Relaxed crystal structures

NaZnMoO4(OH) (Pnma), relaxed in r2SCAN+rVV10:
{"group": "Pnma", "cell": {"a": 7.789, "b": 6.076, "c": 9.172}, "sites": [["Na", "4c", 0.1364, 0.25, 0.3134], ["Zn", "4a", 0, 0, 0], ["Mo", "4c", 0.124, 0.25, 0.6711], ["O", "4c", 0.134, 0.25, 0.0664], ["O", "4c", 0.3156, 0.25, 0.5623], ["O", "4c", 0.4524, 0.25, 0.952], ["O", "8d", 0.1147, 0.0113, 0.7811], ["H", "4c", 0.2487, 0.25, 0.0236]]}

Zn5(NO3)2(OH)8·2H2O (C2/m), relaxed in r2SCAN+rVV10:
{"group": "C2/m", "cell": {"a": 19.363, "b": 6.162, "c": 5.505, "beta": 94.47}, "sites": [["Zn", "2a", 0, 0, 0], ["Zn", "4h", 0, 0.2479, 0.5], ["Zn", "4i", 0.0878, 0.5, 0.0136], ["O", "4i", 0.0512, 0, 0.6898], ["O", "4i", 0.0601, 0.5, 0.6635], ["O", "8j", 0.0618, 0.2452, 0.1926], ["O", "4i", 0.1882, 0.5, -0.0209], ["N", "4i", 0.2223, 0, 0.5002], ["O", "4i", 0.1843, 0, 0.3062], ["O", "4i", 0.1974, 0, 0.7031], ["O", "4i", 0.287, 0, 0.4919], ["H", "4i", 0.1015, 0, 0.7034], ["H", "4i", 0.1021, 0.5, 0.5794], ["H", "8j", 0.1052, 0.1742, 0.246], ["H", "4i", 0.2289, 0.5, 0.0968], ["H", "4i", 0.204, 0.5, 0.8142]]}

NH4ZnF3 (P-4m2), relaxed in r2SCAN+rVV10:
{"group": "P-4m2", "cell": {"a": 4.143, "c": 3.969}, "sites": [["Zn", "1a", 0, 0, 0], ["N", "1c", 0.5, 0.5, 0.5], ["F", "1d", 0, 0, 0.5], ["F", "2g", 0, 0.5, 0.0195], ["H", "4k", 0.2989, 0.5, 0.3497]]}

(NH4)6Zn6RhF21 (R-3), relaxed in r2SCAN+rVV10:
{"group": "R-3", "cell": {"a": 15.228, "c": 7.017}, "sites": [["Rh", "3a", 0, 0, 0], ["Zn", "18f", 0.2402, 0.1899, 0.3346], ["F", "18f", 0.1163, 0.0959, 0.1623], ["F", "18f", 0.3623, 0.288, 0.4934], ["F", "18f", 0.5954, 0.4819, 0.8327], ["F", "9d", 0.5, 0, 0.5], ["N", "18f", 0.0461, 0.2378, 0.1717], ["H", "18f", -0.0013, 0.2121, 0.287], ["H", "18f", 0.0785, 0.1935, 0.1553], ["H", "18f", 0.1015, 0.3116, 0.1927], ["H", "18f", 0.0062, 0.2348, 0.0518]]}

NaZn2Cr2O10H3 (C2/m), relaxed in r2SCAN+rVV10:
{"group": "C2/m", "cell": {"a": 8.958, "b": 6.178, "c": 7.465, "beta": 115.45}, "sites": [["Na", "2a", 0, 0, 0], ["Zn", "4f", 0.25, 0.25, 0.5], ["Cr", "4i", 0.9111, 0.5, 0.2034], ["O", "4i", 0.3514, 0.5, 0.4168], ["O", "4i", 0.3184, 0, 0.3574], ["O", "8j", 0.0278, 0.2835, 0.2425], ["O", "4i", 0.2314, 0.5, 0.0203], ["H", "2c", 0.5, 0.5, 0.5], ["H", "4i", 0.3156, 0.5, 0.2724]]}

NH4Zn4RhZr3F24 (P1), relaxed in r2SCAN+rVV10:
{"group": "P1", "cell": {"a": 7.826, "b": 7.811, "c": 7.798, "alpha": 90.25, "beta": 90.46, "gamma": 90.38}, "sites": [["Rh", "1a", 0.0009, -0.0017, -0.0008], ["Zr", "1a", 0.5105, 0.5, -0.0087], ["Zr", "1a", 0.5049, -0.0113, 0.5053], ["Zr", "1a", -0.0074, 0.5077, 0.5044], ["Zn", "1a", 0.5132, -0.006, -0.0011], ["Zn", "1a", 0.0014, 0.5061, -0.0039], ["Zn", "1a", -0.0025, 0.0002, 0.5109], ["Zn", "1a", 0.498, 0.4958, 0.4964], ["F", "1a", 0.255, -0.0353, 1.0437], ["F", "1a", 0.7555, 1.0351, -0.0497], ["F", "1a", 1.0411, 0.2511, -0.037], ["F", "1a", -0.0417, 0.7508, 1.039], ["F", "1a", -0.0444, 1.0417, 0.2522], ["F", "1a", 1.0447, -0.0469, 0.7538], ["F", "1a", 0.7548, 0.4657, 0.9373], ["F", "1a", 0.2576, 0.5306, 0.0452], ["F", "1a", 0.5501, 0.7455, 0.0489], ["F", "1a", 0.4644, 0.2476, 0.9573], ["F", "1a", 0.5367, 0.4455, 0.2454], ["F", "1a", 0.4564, 0.5474, 0.7443], ["F", "1a", 0.7484, 0.0474, 0.5504], ["F", "1a", 0.251, 0.9605, 0.4611], ["F", "1a", 0.4486, 0.2438, 0.5376], ["F", "1a", 0.5496, 0.7425, 0.4533], ["F", "1a", 0.468, 0.9367, 0.7519], ["F", "1a", 0.5337, 0.0432, 0.2543], ["F", "1a", 0.2459, 0.5352, 0.4492], ["F", "1a", 0.7452, 0.4581, 0.5505], ["F", "1a", 0.941, 0.7539, 0.4677], ["F", "1a", 0.0396, 0.2555, 0.5362], ["F", "1a", 0.052, 0.5501, 0.749], ["F", "1a", 0.9556, 0.4633, 0.2508], ["N", "1a", 0.2294, 0.24, 0.2453], ["H", "1a", 0.1028, 0.2086, 0.2591], ["H", "1a", 0.2881, 0.2463, 0.3616], ["H", "1a", 0.2782, 0.1436, 0.171], ["H", "1a", 0.2396, 0.3542, 0.1841]]}

(NH4)2K10LiZn6RhF28 (P1), relaxed in r2SCAN+rVV10:
{"group": "P1", "cell": {"a": 8.086, "b": 8.09, "c": 10.895, "alpha": 79.29, "beta": 79.3, "gamma": 90}, "sites": [["Rh", "1a", 0.9501, 0.9504, 0.1973], ["Li", "1a", 0.0513, 0.0516, -0.2057], ["Zn", "1a", 0.4511, 0.9514, 0.1936], ["Zn", "1a", 0.9513, 0.4517, 0.1928], ["Zn", "1a", 0.4523, 0.4528, 0.1887], ["Zn", "1a", 0.548, 0.0486, -0.1943], ["Zn", "1a", 0.048, 0.5482, -0.1936], ["Zn", "1a", 0.5488, 0.5491, -0.1971], ["F", "1a", 0.195, 0.9498, 0.1963], ["F", "1a", 0.7056, 0.951, 0.1969], ["F", "1a", 0.2, 0.4521, 0.1895], ["F", "1a", 0.7042, 0.4534, 0.19], ["F", "1a", 0.9444, 0.1949, 0.198], ["F", "1a", 0.9551, 0.7056, 0.1985], ["F", "1a", 0.4564, 0.1996, 0.1937], ["F", "1a", 0.446, 0.7031, 0.1943], ["F", "1a", 0.3024, 0.043, -0.1903], ["F", "1a", 0.7918, 0.0521, -0.1902], ["F", "1a", 0.2984, 0.553, -0.1929], ["F", "1a", 0.7972, 0.5433, -0.1931], ["F", "1a", 0.0462, 0.2987, -0.1864], ["F", "1a", 0.0462, 0.7942, -0.1862], ["F", "1a", 0.5474, 0.299, -0.1892], ["F", "1a", 0.5464, 0.7955, -0.1894], ["F", "1a", 0.9965, 0.9969, 0.0114], ["F", "1a", 0.4978, -0.0021, 0.0071], ["F", "1a", -0.0022, 0.4984, 0.006], ["F", "1a", 0.4997, 0.5001, -0.0002], ["F", "1a", 0.9027, 0.9029, 0.3871], ["F", "1a", 0.4039, 0.9046, 0.3811], ["F", "1a", 0.9046, 0.4047, 0.3801], ["F", "1a", 0.4041, 0.4045, 0.3808], ["F", "1a", 0.0972, 0.0978, -0.39], ["F", "1a", 0.5962, 0.097, -0.3868], ["F", "1a", 0.0962, 0.5961, -0.3853], ["F", "1a", 0.5958, 0.5959, -0.3862], ["K", "1a", 0.2499, 0.7555, -0.0107], ["K", "1a", 0.7545, 0.2496, -0.0107], ["K", "1a", 0.1633, 0.1631, 0.3719], ["K", "1a", 0.649, 0.1637, 0.3739], ["K", "1a", 0.1628, 0.6489, 0.3745], ["K", "1a", 0.6488, 0.6498, 0.3742], ["K", "1a", 0.3324, 0.3316, -0.3626], ["K", "1a", 0.8493, 0.3328, -0.3654], ["K", "1a", 0.3324, 0.8497, -0.3653], ["K", "1a", 0.8481, 0.8495, -0.361], ["N", "1a", 0.2491, 0.2504, -0.0095], ["N", "1a", 0.7547, 0.7541, -0.0093], ["H", "1a", 0.2411, 0.1327, 0.0441], ["H", "1a", 0.228, 0.3379, 0.0476], ["H", "1a", 0.1626, 0.2593, -0.0692], ["H", "1a", 0.3674, 0.2707, -0.0641], ["H", "1a", 0.7472, 0.6382, 0.0479], ["H", "1a", 0.7357, 0.8452, 0.044], ["H", "1a", 0.6637, 0.7609, -0.0639], ["H", "1a", 0.871, 0.775, -0.0689]]}

(NH4)2K10NaZn6RhF28 (P1), relaxed in r2SCAN+rVV10:
{"group": "P1", "cell": {"a": 8.107, "b": 8.113, "c": 11.024, "alpha": 79.21, "beta": 80.42, "gamma": 89.95}, "sites": [["Rh", "1a", 0.9567, 0.9502, 0.1883], ["Na", "1a", 0.4548, 0.9523, 0.1919], ["Zn", "1a", 0.0408, 0.0516, -0.1928], ["Zn", "1a", 0.9562, 0.4516, 0.1935], ["Zn", "1a", 0.4565, 0.4527, 0.1894], ["Zn", "1a", 0.5431, 0.0499, -0.1932], ["Zn", "1a", 0.0424, 0.5464, -0.1894], ["Zn", "1a", 0.5444, 0.5492, -0.1924], ["F", "1a", 0.1965, 0.9348, 0.1869], ["F", "1a", 0.7163, 0.9631, 0.1888], ["F", "1a", 0.2005, 0.4621, 0.1887], ["F", "1a", 0.7139, 0.4464, 0.1866], ["F", "1a", 0.968, 0.1936, 0.1959], ["F", "1a", 0.9453, 0.7096, 0.181], ["F", "1a", 0.4601, 0.218, 0.1858], ["F", "1a", 0.4631, 0.689, 0.1881], ["F", "1a", 0.2882, 0.0462, -0.1931], ["F", "1a", 0.7938, 0.0547, -0.1849], ["F", "1a", 0.2917, 0.5501, -0.1874], ["F", "1a", 0.7932, 0.541, -0.1858], ["F", "1a", 0.0451, 0.2957, -0.1812], ["F", "1a", 0.034, 0.7993, -0.1882], ["F", "1a", 0.54, 0.3016, -0.1943], ["F", "1a", 0.5401, 0.7976, -0.1923], ["F", "1a", 1.0014, 1.0037, 0.0019], ["F", "1a", 0.4982, 0.0037, -0.012], ["F", "1a", 0.0009, 0.4981, 0.0032], ["F", "1a", 0.4996, 0.5024, -0.0046], ["F", "1a", 0.9109, 0.892, 0.3729], ["F", "1a", 0.407, 0.892, 0.4019], ["F", "1a", 0.902, 0.4182, 0.3788], ["F", "1a", 0.4134, 0.4056, 0.3855], ["F", "1a", 0.0802, 0.1094, -0.3775], ["F", "1a", 0.5928, 0.1003, -0.3814], ["F", "1a", 0.0946, 0.5874, -0.3781], ["F", "1a", 0.5922, 0.5951, -0.382], ["K", "1a", 0.2599, 0.7496, -0.0012], ["K", "1a", 0.7391, 0.2515, -0.001], ["K", "1a", 0.2602, 0.2505, 0.0011], ["K", "1a", 0.7377, 0.7509, -0.003], ["K", "1a", 0.6537, 0.16, 0.3676], ["K", "1a", 0.1736, 0.6522, 0.3703], ["K", "1a", 0.6511, 0.6574, 0.3671], ["K", "1a", 0.3337, 0.345, -0.3649], ["K", "1a", 0.839, 0.3483, -0.3695], ["K", "1a", 0.3297, 0.8372, -0.361], ["N", "1a", 0.1932, 0.1454, 0.3835], ["N", "1a", 0.8241, 0.8461, -0.3788], ["H", "1a", 0.1212, 0.1305, 0.472], ["H", "1a", 0.1218, 0.1588, 0.3146], ["H", "1a", 0.269, 0.2513, 0.3711], ["H", "1a", 0.2706, 0.0426, 0.3807], ["H", "1a", 0.9007, 0.8669, -0.464], ["H", "1a", 0.8926, 0.8262, -0.3074], ["H", "1a", 0.7466, 0.7428, -0.3731], ["H", "1a", 0.7493, 0.9482, -0.3722]]}

Zn5(NH3)2(NO3)2(OH)8 (C2/m), relaxed in r2SCAN+rVV10:
{"group": "C2/m", "cell": {"a": 20.479, "b": 6.095, "c": 5.484, "beta": 92.49}, "sites": [["Zn", "2a", 0, 0, 0], ["Zn", "4h", 0, 0.2484, 0.5], ["Zn", "4i", 0.0872, 0.5, 0.0017], ["O", "4i", 0.0486, 0, 0.6835], ["O", "4i", 0.058, 0.5, 0.6562], ["O", "8j", 0.0589, 0.2449, 0.1858], ["N", "4i", 0.1852, 0.5, 0.003], ["N", "4i", 0.2113, 0, 0.4948], ["O", "4i", 0.1778, 0, 0.2953], ["O", "4i", 0.1843, 0, 0.694], ["O", "4i", 0.2723, 0, 0.4898], ["H", "4i", 0.0961, 0, 0.6899], ["H", "4i", 0.0969, 0.5, 0.5629], ["H", "8j", 0.0989, 0.1693, 0.2385], ["H", "4i", 0.2033, 0.5, 0.8317], ["H", "8j", 0.2045, 0.368, 0.0935]]}
